Relaxed structures from a DFT study of interstitial H in amorphous Ga-Zn oxide (Ga:Zn = 1:5)

They can include metastable forms and reference structures, such as a clean host or a free molecule. Learned potentials proposed many of the starting structures, and made any amorphous part.

A periodic cell (Ga12O78Zn60), relaxed in r2SCAN:
150
Lattice="12.4148 0 0 0 12.4148 0 0 0 12.4148" pbc="T T T"
Zn 11.018 8.316 0.23
Ga 0.366 11.439 0.179
Zn 9.094 5.966 0.787
Zn 10.639 1.408 0.938
O 1.594 4.788 0.906
O 9.309 7.855 1.123
O 4.573 5.203 1.211
Zn 5.299 0.405 1.285
O 3.448 0.573 1.317
O 10.937 5.081 1.327
Zn 7.682 9.184 1.335
O 0.052 7.919 1.365
O 5.949 8.159 1.372
O 6.267 11.028 1.607
O 9.711 12.165 1.565
Zn 6.759 3.325 1.695
O 7.586 5.154 1.701
Zn 0.462 6.15 1.721
O 6.768 1.413 1.981
Zn 5.969 6.316 2.038
O 0.612 11.234 2.027
Ga 2.987 4.979 2.127
Zn 7.817 12.104 2.444
Zn 0.418 9.345 2.539
Zn 2.708 11.673 2.468
O 11.39 2.116 2.641
Zn 5.281 9.657 2.738
Ga 11.203 3.986 2.839
O 2.374 6.524 2.921
Zn 9.47 8.177 3.027
Zn 0.229 0.586 3.068
O 8.47 10.088 3.052
O 3.492 10.126 3.218
Zn 10.242 11.101 3.239
O 3.5 3.69 3.35
O 0.212 4.871 3.563
Zn 8.254 4.866 3.57
O 10.943 9.301 3.566
O 1.992 0.612 3.764
O 6.727 3.641 3.78
O 5.249 5.961 3.942
O 9.821 3.843 4.045
O 8.485 6.781 3.991
Zn 6.716 1.67 4.054
O 8.36 0.669 4.19
Zn 10.125 1.535 4.243
Ga 3.039 2.022 4.172
O 0.975 8.688 4.336
Ga 5.049 4.065 4.447
Zn 0.863 6.663 4.353
O 6.174 8.938 4.42
O 11.341 12.257 4.353
Zn 3.542 6.76 4.454
O 4.838 1.835 4.611
Zn 6.651 7.082 4.776
Zn 2.589 9.697 4.834
Zn 7.857 9.861 4.893
Zn 0.904 4.117 5.229
Ga 11.728 8.89 5.184
O 11.506 7.078 5.436
O 2.155 2.751 5.63
Zn 9.525 6.986 5.628
O 2.133 5.75 5.672
O 3.521 8.178 5.781
Zn 0.137 11.733 5.825
Zn 10.37 3.886 5.982
Zn 5.067 9.255 6.005
O 10.096 2.006 6.214
Zn 8.407 0.729 6.332
O 4.75 4.058 6.288
O 8.918 8.72 6.257
O 4.937 11.194 6.274
O 7.928 11.172 6.324
O 1.778 10.646 6.379
Zn 4.99 1.789 6.575
O 6.818 6.541 6.628
O 11.54 10.062 6.578
O 6.901 1.845 6.832
O 12.132 4.228 6.758
O 9.666 5.477 6.812
Zn 2.907 4.35 6.983
Zn 2.526 7.128 7.096
O 0.262 0.64 7.191
Zn 11.827 6.142 7.154
Zn 1.802 1.748 7.317
Zn 9.663 10.382 7.26
Zn 3.269 11.519 7.25
Ga 6.408 11.121 7.359
Zn 5.395 5.508 7.481
O 3.582 0.99 7.589
Zn 8.059 5.254 7.579
Zn 7.631 8.085 7.61
Ga 11.03 1.234 7.654
Zn 0.772 9.56 7.681
O 0.799 7.541 7.832
O 6.088 9.248 7.777
O 9.694 12.401 7.862
O 3.71 6.048 8.187
O 1.936 3.44 8.411
Zn 6.814 2.676 8.546
Zn 0.025 3.938 8.81
O 6.757 4.693 8.759
O 6.621 11.904 8.981
O 11.6 5.797 9.111
O 11.373 2.177 9.248
O 3.68 10.938 9.152
O 8.272 7.359 9.341
O 9.47 10.032 9.259
Zn 4.678 0.223 9.383
Zn 4.994 9.5 9.397
Zn 8.518 11.914 9.374
O 5.144 2.138 9.532
O 0.621 9.399 9.618
Zn 3.313 2.763 9.65
Ga 0.321 7.317 9.713
Zn 9.962 6.454 9.95
Zn 3.545 6.642 9.996
O 7.974 2.322 10.096
Zn 11.169 9.747 10.122
Zn 7.134 6.027 10.218
Zn 9.863 1.803 10.417
Zn 8.144 9.103 10.354
Zn 2.396 9.947 10.411
O 2.315 1.339 10.507
O 1.653 6.447 10.649
O 3.736 8.478 10.61
Zn 0.48 1.717 10.746
O 11.164 7.807 10.755
O 6.282 9.336 10.851
O 9.377 0.052 10.984
O 0.3 3.76 10.981
O 3.428 4.27 10.997
Zn 6.312 1.71 11.066
O 5.45 6.264 11.087
O 8.833 5.487 11.282
Zn 8.216 3.677 11.485
Ga 1.735 4.807 11.485
O 5.391 0.119 11.615
Zn 3.042 0.324 11.905
Ga 4.958 4.672 11.917
Zn 5.201 8.092 11.948
Zn 6.433 10.952 11.93
O 1.977 11.062 11.885
O 6.312 3.424 12.15
Zn 11.279 4.076 12.147
O 11.289 10.343 12.097
O 9.875 2.781 12.194
O 8.324 10.129 12.152
O 12.135 0.725 12.254
Ga 9.697 11.318 12.321

A periodic cell (Ga12HO78Zn60, charge -1), relaxed in r2SCAN:
151
Lattice="12.4148 0 0 0 12.4148 0 0 0 12.4148" pbc="T T T"
O 12.33 0.749 0.111
Ga 0.415 11.366 0.213
Zn 11.056 8.275 0.274
Zn 9.061 6.035 0.751
Zn 10.635 1.411 0.917
O 1.652 4.828 1.009
O 9.281 7.932 1.041
Zn 5.379 0.27 1.315
O 10.918 5.12 1.315
O 4.641 5.28 1.268
O 0.151 7.898 1.33
Zn 7.579 9.474 1.266
O 3.508 0.49 1.38
O 6.049 8.24 1.489
O 9.708 12.172 1.534
Zn 6.754 3.371 1.657
O 7.591 5.183 1.692
Zn 0.489 6.157 1.848
O 6.796 1.472 1.914
O 6.331 11.058 1.874
Zn 6.037 6.411 2.085
O 0.702 11.182 2.05
Ga 3.066 5.064 2.199
Zn 0.499 9.299 2.535
Zn 7.86 12.148 2.502
O 11.355 2.158 2.633
Zn 2.746 11.7 2.615
Ga 11.195 4.032 2.83
Zn 5.304 9.687 2.865
Zn 0.236 0.615 2.993
O 2.442 6.562 3.048
Zn 9.381 8.229 2.951
O 8.542 10.113 3.089
Zn 10.311 11.068 3.194
O 3.627 3.713 3.357
O 3.529 10.165 3.377
O 0.217 4.918 3.545
O 10.981 9.245 3.474
Zn 8.243 4.904 3.553
O 1.961 0.716 3.763
O 6.718 3.665 3.789
Zn 6.642 1.687 3.932
O 9.818 3.925 4.032
O 5.283 6.082 3.974
O 8.464 6.82 3.979
O 8.327 0.742 4.189
Zn 10.126 1.552 4.197
Ga 3.092 2.071 4.174
O 11.351 12.273 4.292
O 0.997 8.717 4.363
Ga 5.103 4.23 4.467
Zn 0.927 6.706 4.463
O 6.201 9.01 4.533
O 4.826 1.579 4.58
Zn 3.57 6.811 4.642
Zn 6.68 7.158 4.86
Zn 2.598 9.666 4.943
Zn 7.899 9.908 4.922
Ga 11.703 8.884 5.124
Zn 0.963 4.204 5.214
O 11.528 7.077 5.42
O 2.224 2.853 5.609
Zn 9.557 6.973 5.583
O 2.164 5.841 5.777
Zn 0.109 11.75 5.826
O 3.619 8.258 5.944
Zn 10.374 3.928 5.952
O 9.985 2.052 6.141
Zn 5.135 9.43 6.097
O 4.807 4.13 6.246
O 8.969 8.711 6.228
Zn 8.432 0.697 6.263
Zn 4.955 1.111 6.43
O 1.741 10.636 6.443
O 7.959 11.167 6.381
O 11.536 10.068 6.506
O 5.01 11.373 6.517
O 12.141 4.227 6.694
O 6.854 6.557 6.691
O 9.71 5.518 6.828
Zn 2.959 4.41 6.996
O 0.206 0.756 7.077
O 6.766 1.266 7.129
Zn 1.736 1.851 7.237
Zn 11.883 6.126 7.16
Zn 9.692 10.363 7.242
Zn 3.205 11.398 7.389
Zn 5.455 5.468 7.515
Zn 2.732 7.33 7.462
O 3.393 0.926 7.551
Ga 10.987 1.346 7.574
Zn 7.678 8.133 7.594
Ga 6.544 11.32 7.581
Zn 8.13 5.3 7.653
Zn 0.693 9.476 7.654
O 0.779 7.487 7.845
O 6.214 9.375 7.787
O 9.805 12.375 7.786
O 3.755 5.829 8.275
O 1.891 3.462 8.418
Zn 6.733 2.567 8.546
Zn 12.407 3.922 8.808
O 6.835 4.59 8.761
O 11.126 2.435 9.047
O 11.616 5.755 9.16
O 3.261 8.406 9.21
Zn 4.915 9.378 9.241
O 9.487 9.945 9.238
O 8.269 7.306 9.316
O 3.75 11.046 9.284
O 6.953 11.702 9.323
Zn 4.042 0.524 9.422
Zn 8.848 11.908 9.399
O 5.039 2.202 9.528
O 0.512 9.395 9.588
Zn 3.285 3.029 9.673
Ga 0.315 7.312 9.722
Zn 9.964 6.427 9.968
O 7.906 2.205 10.148
Zn 3.584 6.663 10.058
Zn 7.09 6.023 10.21
Zn 11.131 9.716 10.184
Zn 2.349 9.88 10.236
Zn 8.059 9.073 10.285
Zn 9.871 1.877 10.365
O 2.553 1.371 10.622
O 1.658 6.498 10.709
O 11.16 7.76 10.796
O 6.134 9.173 10.776
O 9.883 0.04 10.907
Zn 6.175 1.728 11.068
O 0.366 3.71 11.112
O 3.4 4.34 11.116
O 5.408 6.328 11.068
Zn 6.393 11.075 11.14
Zn 0.855 1.798 11.266
O 8.795 5.46 11.273
Zn 8.18 3.646 11.432
Ga 1.715 4.906 11.597
O 5.335 0.124 11.69
O 1.944 11.018 11.73
Zn 3.206 0.092 11.971
Ga 4.963 4.76 11.964
H 3.534 8.365 12.035
O 8.203 10.298 11.991
O 6.276 3.47 12.117
O 9.873 2.777 12.173
Zn 11.245 4.097 12.151
Zn 5.087 8.188 12.161
O 11.293 10.315 12.173
Ga 9.696 11.321 12.293

A periodic cell (Ga12HO78Zn60, charge -1), relaxed in HSE06:
151
Lattice="12.4148 0 0 0 12.4148 0 0 0 12.4148" pbc="T T T"
O 12.329 0.743 0.108
Ga 0.415 11.366 0.217
Zn 11.067 8.272 0.272
Zn 9.061 6.03 0.746
Zn 10.639 1.407 0.919
O 1.667 4.828 1.007
O 9.294 7.921 1.037
Zn 5.388 0.274 1.312
O 10.922 5.107 1.314
O 4.646 5.271 1.269
O 0.155 7.891 1.333
Zn 7.567 9.497 1.276
O 3.518 0.483 1.378
O 6.043 8.25 1.491
O 9.705 12.169 1.526
Zn 6.722 3.385 1.666
O 7.591 5.188 1.694
Zn 0.5 6.149 1.845
O 6.792 1.484 1.925
O 6.337 11.069 1.893
O 0.697 11.18 2.048
Zn 6.034 6.417 2.082
Ga 3.072 5.064 2.198
Zn 0.509 9.292 2.531
Zn 7.864 12.168 2.502
O 11.351 2.163 2.633
Zn 2.744 11.712 2.618
Ga 11.196 4.032 2.83
Zn 9.384 8.23 2.94
Zn 5.3 9.7 2.877
Zn 0.238 0.621 2.999
O 2.441 6.553 3.047
O 8.548 10.11 3.09
Zn 10.319 11.064 3.183
O 3.634 3.718 3.357
O 3.525 10.178 3.387
O 0.21 4.923 3.544
Zn 8.249 4.905 3.547
O 10.983 9.245 3.472
O 1.965 0.742 3.745
O 6.711 3.679 3.79
Zn 6.641 1.704 3.936
O 9.824 3.931 4.03
O 5.282 6.092 3.973
O 8.467 6.822 3.981
O 8.324 0.746 4.194
Zn 10.127 1.544 4.204
Ga 3.1 2.08 4.177
O 11.354 12.271 4.287
O 0.993 8.713 4.36
Ga 5.102 4.247 4.464
Zn 0.924 6.706 4.469
O 6.204 9.014 4.54
O 4.822 1.569 4.579
Zn 3.564 6.807 4.644
Zn 6.686 7.161 4.857
Zn 2.588 9.661 4.945
Zn 7.902 9.906 4.923
Ga 11.704 8.883 5.114
Zn 0.965 4.207 5.212
O 11.526 7.087 5.425
O 2.223 2.856 5.602
Zn 9.56 6.972 5.584
O 2.157 5.84 5.773
Zn 0.099 11.75 5.841
O 3.613 8.26 5.941
Zn 10.376 3.928 5.951
O 9.994 2.052 6.143
Zn 5.139 9.415 6.102
O 4.796 4.147 6.235
O 8.964 8.706 6.23
Zn 8.428 0.698 6.272
Zn 4.965 1.088 6.424
O 1.739 10.634 6.448
O 7.96 11.162 6.387
O 11.534 10.061 6.495
O 5.015 11.36 6.532
O 12.142 4.233 6.689
O 6.842 6.561 6.69
O 9.704 5.512 6.823
Zn 2.953 4.417 6.997
O 0.204 0.761 7.081
O 6.771 1.299 7.111
Zn 1.742 1.852 7.227
Zn 11.884 6.128 7.16
Zn 9.694 10.355 7.241
Zn 3.205 11.395 7.392
O 3.393 0.918 7.541
Zn 5.448 5.457 7.52
Zn 2.738 7.335 7.47
Ga 10.986 1.346 7.575
Zn 8.111 5.306 7.624
Zn 7.676 8.125 7.596
Zn 0.684 9.472 7.65
Ga 6.549 11.285 7.581
O 0.781 7.487 7.848
O 6.21 9.362 7.794
O 9.811 12.375 7.78
O 3.751 5.832 8.28
O 1.892 3.456 8.417
Zn 6.73 2.565 8.552
Zn 12.4 3.919 8.793
O 6.837 4.591 8.752
O 11.121 2.431 9.045
O 11.616 5.758 9.158
O 3.262 8.408 9.21
O 9.492 9.937 9.239
O 8.266 7.309 9.323
Zn 4.909 9.387 9.252
O 3.741 11.048 9.29
O 6.962 11.694 9.308
Zn 4.021 0.532 9.411
Zn 8.861 11.891 9.39
O 5.032 2.203 9.524
O 0.51 9.394 9.581
Zn 3.276 3.029 9.688
Ga 0.317 7.308 9.718
Zn 9.965 6.436 9.97
Zn 3.578 6.672 10.064
O 7.902 2.209 10.152
Zn 7.099 6.006 10.203
Zn 11.137 9.713 10.192
Zn 2.34 9.882 10.237
Zn 8.056 9.072 10.293
Zn 9.862 1.872 10.364
O 2.557 1.366 10.632
O 1.65 6.493 10.711
O 11.171 7.759 10.793
O 6.13 9.188 10.782
O 9.875 0.036 10.907
Zn 6.159 1.744 11.065
O 0.376 3.709 11.128
O 3.401 4.344 11.123
O 5.418 6.319 11.066
Zn 6.405 11.09 11.129
Zn 0.861 1.8 11.274
O 8.803 5.448 11.268
Zn 8.181 3.634 11.447
Ga 1.718 4.907 11.599
O 5.345 0.129 11.693
O 1.942 11.012 11.741
Zn 3.213 0.08 11.975
Ga 4.962 4.766 11.963
H 3.524 8.311 12.011
O 8.205 10.3 11.995
O 6.273 3.478 12.122
Zn 11.243 4.089 12.15
O 9.877 2.769 12.17
Zn 5.095 8.187 12.16
O 11.292 10.321 12.173
Ga 9.696 11.32 12.289

A periodic cell (Ga12O78Zn60), relaxed in r2SCAN:
150
Lattice="12.4148 0 0 0 12.4148 0 0 0 12.4148" pbc="T T T"
O 12.314 0.715 0.072
Ga 0.408 11.339 0.199
Zn 11.043 8.259 0.258
Zn 9.06 6.01 0.737
Zn 10.63 1.376 0.899
O 1.635 4.8 0.999
O 9.267 7.909 1.032
O 4.581 5.365 1.222
Zn 5.368 0.252 1.311
O 10.909 5.098 1.293
O 0.148 7.879 1.303
Zn 7.608 9.489 1.319
O 3.501 0.478 1.386
O 6.067 8.184 1.497
O 9.695 12.138 1.519
Zn 6.79 3.329 1.65
O 7.585 5.154 1.678
Zn 0.445 6.129 1.82
O 6.803 1.437 1.897
O 6.326 11.036 1.872
O 0.686 11.161 2.037
Zn 6.029 6.342 2.145
Ga 3.038 5.062 2.194
Zn 0.488 9.274 2.519
Zn 7.864 12.142 2.492
O 11.351 2.132 2.608
Zn 2.718 11.678 2.601
Ga 11.19 4.001 2.806
Zn 9.387 8.187 2.948
Zn 5.296 9.723 2.895
Zn 0.223 0.595 2.984
O 2.433 6.562 3.041
O 8.536 10.083 3.086
Zn 10.31 11.042 3.177
O 3.623 3.696 3.313
O 3.502 10.135 3.352
O 0.203 4.905 3.52
Zn 8.247 4.877 3.549
O 10.973 9.218 3.455
O 1.946 0.69 3.758
O 6.717 3.642 3.768
Zn 6.639 1.662 3.919
O 9.817 3.888 4.013
O 5.271 6.041 3.991
O 8.453 6.79 3.971
Ga 3.071 2.057 4.136
O 8.32 0.726 4.18
Zn 10.119 1.542 4.186
O 0.985 8.698 4.348
O 11.331 12.257 4.277
Zn 0.915 6.691 4.439
Ga 5.091 4.172 4.453
O 6.187 8.985 4.516
O 4.818 1.605 4.555
Zn 3.561 6.797 4.637
Zn 6.674 7.138 4.856
Zn 2.581 9.645 4.929
Zn 7.888 9.883 4.918
Ga 11.694 8.866 5.109
Zn 0.941 4.193 5.192
O 11.522 7.061 5.419
O 2.208 2.844 5.575
Zn 9.551 6.957 5.58
O 2.151 5.828 5.762
Zn 0.088 11.738 5.808
Zn 10.376 3.909 5.934
O 3.608 8.248 5.948
O 9.973 2.04 6.132
Zn 5.126 9.427 6.083
Zn 8.433 0.674 6.247
O 4.801 4.07 6.234
O 8.944 8.685 6.22
Zn 4.934 1.126 6.401
O 1.717 10.622 6.416
O 7.947 11.147 6.365
O 11.514 10.053 6.486
O 4.993 11.37 6.477
O 12.137 4.215 6.684
O 6.843 6.536 6.684
O 9.699 5.491 6.811
Zn 2.944 4.37 6.956
O 0.193 0.741 7.063
O 6.744 1.189 7.137
Zn 1.714 1.844 7.208
Zn 11.886 6.116 7.151
Zn 9.673 10.347 7.219
Zn 3.184 11.415 7.323
Zn 2.704 7.294 7.425
O 3.38 0.934 7.529
Zn 5.443 5.435 7.465
Ga 10.976 1.332 7.565
Zn 8.108 5.242 7.594
Zn 7.652 8.118 7.588
Zn 0.665 9.47 7.629
Ga 6.526 11.353 7.554
O 0.789 7.481 7.849
O 6.198 9.378 7.769
O 9.79 12.365 7.769
O 3.743 5.813 8.214
O 1.88 3.451 8.401
Zn 6.714 2.51 8.543
O 6.816 4.541 8.716
Zn 12.391 3.908 8.791
O 11.121 2.412 9.046
O 11.608 5.752 9.144
Zn 4.877 9.368 9.18
O 9.481 9.94 9.212
O 3.706 11.028 9.224
O 8.24 7.302 9.322
O 6.937 11.67 9.316
Zn 4.006 0.504 9.401
O 3.273 8.358 9.38
Zn 8.83 11.899 9.375
O 5.017 2.178 9.529
O 0.489 9.399 9.563
Zn 3.267 3.009 9.655
Ga 0.299 7.308 9.721
Zn 9.95 6.421 9.947
Zn 3.516 6.53 9.998
O 7.882 2.182 10.15
Zn 7.118 5.92 10.14
Zn 8.065 9.079 10.247
Zn 11.114 9.715 10.169
Zn 2.301 9.923 10.176
Zn 9.855 1.853 10.353
O 2.542 1.363 10.621
O 1.622 6.5 10.744
O 6.102 9.176 10.733
O 11.14 7.757 10.777
O 9.85 0.017 10.897
O 3.396 4.414 11.04
Zn 6.152 1.702 11.065
O 0.352 3.691 11.09
O 5.435 6.302 11.054
Zn 6.404 11.079 11.139
Zn 0.821 1.773 11.225
O 8.788 5.425 11.256
Zn 8.171 3.608 11.443
Ga 1.684 4.886 11.593
O 5.312 0.099 11.69
O 1.961 10.976 11.747
Zn 3.188 0.092 11.976
Ga 4.943 4.731 11.972
O 8.177 10.262 11.983
O 6.248 3.449 12.123
Zn 11.226 4.07 12.127
Zn 5.693 7.935 12.09
O 9.858 2.747 12.167
O 11.28 10.295 12.157
Ga 9.678 11.293 12.276

A periodic cell (Ga12HO78Zn60, charge +1), relaxed in r2SCAN:
151
Lattice="12.4148 0 0 0 12.4148 0 0 0 12.4148" pbc="T T T"
Zn 11.106 8.306 0.153
Ga 0.381 11.342 0.229
Zn 9.223 5.933 0.841
Zn 10.712 1.375 0.946
O 1.625 4.732 0.966
O 9.4 7.838 1.068
O 4.605 5.202 1.208
O 3.479 0.524 1.341
O 0.149 7.869 1.274
Zn 7.74 9.122 1.331
Zn 5.342 0.423 1.407
O 11.029 5.03 1.351
O 6.012 8.13 1.394
O 9.76 12.125 1.576
Zn 6.863 3.319 1.681
O 7.662 5.15 1.682
Zn 0.426 6.077 1.684
O 6.285 11.039 1.674
O 6.845 1.418 1.984
Zn 6.018 6.279 2.041
O 0.739 11.127 2.027
Ga 3.027 4.986 2.144
Zn 0.491 9.227 2.535
Zn 2.775 11.634 2.537
Zn 7.872 12.073 2.467
O 11.469 2.06 2.644
Ga 11.271 3.918 2.831
Zn 5.348 9.62 2.785
Zn 0.305 0.552 3.039
O 2.426 6.498 2.987
Zn 9.518 8.122 2.992
O 8.519 10.014 3.055
O 3.539 10.058 3.216
Zn 10.297 11.009 3.217
O 3.554 3.68 3.338
O 11.011 9.206 3.538
O 0.221 4.848 3.62
Zn 8.329 4.835 3.562
O 2.051 0.6 3.778
O 6.785 3.642 3.779
O 9.862 3.76 4.014
O 5.285 5.947 3.954
O 8.536 6.75 3.986
Zn 6.79 1.676 4.058
O 8.392 0.616 4.197
Zn 10.174 1.453 4.221
Ga 3.087 2.03 4.158
O 1.02 8.615 4.343
O 11.395 12.197 4.28
Ga 5.096 4.056 4.425
Zn 0.904 6.608 4.363
Zn 3.573 6.722 4.525
O 6.203 8.894 4.463
O 4.893 1.84 4.584
Zn 6.702 7.044 4.779
Zn 2.635 9.628 4.83
Zn 7.882 9.826 4.898
Ga 11.784 8.856 5.182
Zn 0.901 4.095 5.271
O 2.209 2.776 5.611
Zn 9.55 6.986 5.632
O 11.555 7.063 5.556
O 2.087 5.766 5.798
O 3.536 8.137 5.842
Zn 0.181 11.724 5.755
Zn 10.369 3.772 5.949
Zn 5.104 9.171 6.073
O 10.134 1.903 6.199
O 5.031 11.131 6.225
Zn 8.429 0.679 6.34
O 4.762 4.064 6.274
O 8.898 8.663 6.311
O 1.825 10.676 6.291
O 7.953 11.121 6.334
Zn 5.063 1.906 6.543
O 11.54 10.072 6.503
O 9.65 5.392 6.738
O 6.816 6.543 6.659
O 6.976 1.894 6.812
O 12.118 4.116 6.796
Zn 2.913 4.358 7.022
Zn 3.35 11.584 7.033
O 0.315 0.637 7.118
Zn 1.84 1.738 7.235
Zn 11.674 5.999 7.15
Zn 2.486 7.174 7.187
Zn 9.69 10.339 7.245
Ga 6.445 11.027 7.383
O 3.655 1.032 7.511
Zn 8.032 5.171 7.485
Zn 5.359 5.527 7.462
Ga 11.077 1.143 7.652
Zn 7.61 8.083 7.672
Zn 0.74 9.757 7.719
O 6.033 9.215 7.907
O 9.731 12.333 7.856
O 3.698 6.035 8.248
O 0.982 7.854 8.184
O 1.97 3.361 8.438
Zn 6.876 2.631 8.559
O 6.754 4.651 8.715
Zn 0.046 3.817 8.819
O 6.685 11.936 8.937
O 3.7 11.093 9.039
O 11.616 5.728 9.071
Zn 4.839 0.262 9.192
O 9.389 9.948 9.237
O 11.405 2.083 9.255
O 0.328 10.682 9.324
Zn 8.566 11.863 9.367
O 8.241 7.3 9.451
Zn 4.772 9.537 9.548
O 5.176 2.134 9.553
Zn 3.31 2.627 9.636
Ga 0.372 7.061 9.746
Zn 1.946 11.518 9.77
Zn 6.903 6.083 10.023
Zn 9.993 6.55 9.971
Zn 3.521 6.762 10.018
Zn 11.168 9.934 10.036
O 7.999 2.301 10.119
O 2.255 1.011 10.426
Zn 9.875 1.754 10.437
Zn 8.05 9.14 10.369
O 11.352 7.93 10.605
O 1.708 6.247 10.685
Zn 0.424 1.672 10.781
O 3.697 8.478 10.809
O 6.216 9.374 10.893
O 9.528 12.367 10.93
O 0.285 3.671 11.003
Zn 6.341 1.712 11.104
O 5.376 6.186 11.085
O 3.414 3.888 11.195
O 9.417 5.293 11.366
Zn 8.279 3.719 11.453
Ga 1.767 4.625 11.559
O 5.384 0.147 11.682
H 2.361 10.026 11.767
O 2.023 10.944 11.789
Zn 3.303 0.39 11.91
Ga 4.942 4.585 11.932
Zn 11.096 4.179 11.97
Zn 5.168 8.076 12.022
Zn 6.392 10.939 12.029
O 6.398 3.444 12.136
O 11.311 10.298 12.129
O 9.889 2.674 12.214
O 8.306 10.136 12.175
O 12.27 0.645 12.327
Ga 9.711 11.281 12.342

A periodic cell (Ga12HO78Zn60, charge +1), relaxed in HSE06:
151
Lattice="12.4148 0 0 0 12.4148 0 0 0 12.4148" pbc="T T T"
Zn 11.116 8.307 0.155
Ga 0.376 11.339 0.231
Zn 9.22 5.935 0.833
Zn 10.71 1.37 0.949
O 1.638 4.736 0.965
O 9.405 7.835 1.068
O 4.61 5.196 1.208
O 3.487 0.523 1.343
O 11.03 5.025 1.35
O 0.154 7.862 1.273
Zn 7.742 9.131 1.335
Zn 5.351 0.406 1.406
O 6.011 8.134 1.397
O 9.758 12.117 1.569
Zn 6.837 3.326 1.685
O 7.665 5.15 1.68
Zn 0.428 6.069 1.688
O 6.3 11.034 1.677
O 6.84 1.423 1.989
Zn 6.019 6.281 2.036
O 0.735 11.121 2.021
Ga 3.033 4.991 2.143
Zn 0.502 9.217 2.533
Zn 2.767 11.642 2.537
Zn 7.88 12.083 2.465
O 11.463 2.068 2.642
Ga 11.269 3.921 2.83
Zn 5.341 9.618 2.788
Zn 0.303 0.561 3.039
O 2.429 6.493 2.99
Zn 9.523 8.124 2.988
O 8.528 10.005 3.062
O 3.538 10.069 3.218
Zn 10.307 11.002 3.21
O 3.56 3.688 3.335
O 11.017 9.201 3.539
Zn 8.332 4.836 3.552
O 0.213 4.857 3.615
O 2.049 0.626 3.759
O 6.779 3.652 3.776
Zn 6.791 1.688 4.046
O 9.866 3.771 4.01
O 5.29 5.951 3.955
O 8.539 6.749 3.988
Ga 3.089 2.042 4.15
O 8.387 0.618 4.199
Zn 10.174 1.442 4.23
O 1.016 8.612 4.343
O 11.399 12.198 4.273
Ga 5.095 4.061 4.424
Zn 0.908 6.611 4.374
Zn 3.578 6.723 4.522
O 6.205 8.895 4.469
O 4.889 1.849 4.576
Zn 6.709 7.048 4.778
Zn 2.63 9.623 4.83
Zn 7.882 9.824 4.903
Ga 11.785 8.854 5.179
Zn 0.904 4.103 5.265
O 2.211 2.785 5.599
Zn 9.553 6.982 5.632
O 11.552 7.072 5.564
O 2.083 5.768 5.802
O 3.538 8.14 5.837
Zn 0.171 11.725 5.768
Zn 10.367 3.772 5.942
Zn 5.111 9.162 6.08
O 10.13 1.907 6.202
O 5.039 11.12 6.235
Zn 8.423 0.683 6.347
O 4.759 4.072 6.267
O 8.899 8.658 6.311
O 1.822 10.679 6.289
O 7.957 11.118 6.342
Zn 5.062 1.901 6.526
O 11.542 10.067 6.497
O 9.647 5.388 6.74
O 6.806 6.547 6.66
O 6.968 1.892 6.826
O 12.117 4.113 6.785
Zn 2.912 4.361 7.019
Zn 3.357 11.574 7.03
O 0.307 0.655 7.11
Zn 11.664 5.986 7.147
Zn 1.843 1.745 7.219
Zn 2.495 7.175 7.187
Zn 9.693 10.337 7.245
Ga 6.451 11.015 7.385
O 3.654 1.026 7.497
Zn 8.014 5.176 7.456
Zn 5.354 5.52 7.466
Ga 11.074 1.151 7.652
Zn 7.614 8.082 7.673
Zn 0.742 9.755 7.718
O 6.041 9.212 7.91
O 9.734 12.341 7.856
O 0.995 7.857 8.193
O 3.7 6.046 8.252
O 1.971 3.36 8.433
Zn 6.865 2.636 8.57
O 6.758 4.653 8.711
Zn 0.045 3.811 8.814
O 6.682 11.929 8.933
O 3.695 11.094 9.038
O 11.621 5.731 9.07
Zn 4.84 0.264 9.16
O 9.389 9.948 9.236
O 11.399 2.088 9.254
O 0.332 10.679 9.322
Zn 8.571 11.856 9.358
O 8.242 7.3 9.456
O 5.163 2.13 9.554
Zn 4.771 9.545 9.558
Zn 3.297 2.626 9.651
Ga 0.372 7.061 9.741
Zn 1.948 11.512 9.784
Zn 6.906 6.077 10.019
Zn 9.997 6.544 9.976
Zn 3.511 6.758 10.03
Zn 11.174 9.929 10.037
O 7.996 2.302 10.122
O 2.255 1.009 10.441
Zn 9.869 1.745 10.435
Zn 8.053 9.133 10.376
O 11.355 7.924 10.604
O 1.697 6.249 10.691
Zn 0.428 1.677 10.797
O 3.697 8.477 10.809
O 6.216 9.379 10.898
O 9.508 12.366 10.936
O 0.291 3.671 11.014
Zn 6.329 1.718 11.099
O 5.385 6.183 11.09
O 3.413 3.907 11.192
O 9.407 5.289 11.364
Zn 8.284 3.697 11.468
Ga 1.765 4.63 11.562
O 5.392 0.148 11.694
H 2.353 10.021 11.773
O 2.015 10.934 11.797
Zn 3.319 0.383 11.915
Ga 4.942 4.59 11.931
Zn 11.091 4.176 11.973
Zn 5.169 8.077 12.017
Zn 6.398 10.938 12.033
O 6.391 3.447 12.137
O 11.308 10.301 12.128
O 9.895 2.668 12.21
O 8.311 10.131 12.173
O 12.264 0.637 12.328
Ga 9.709 11.277 12.337
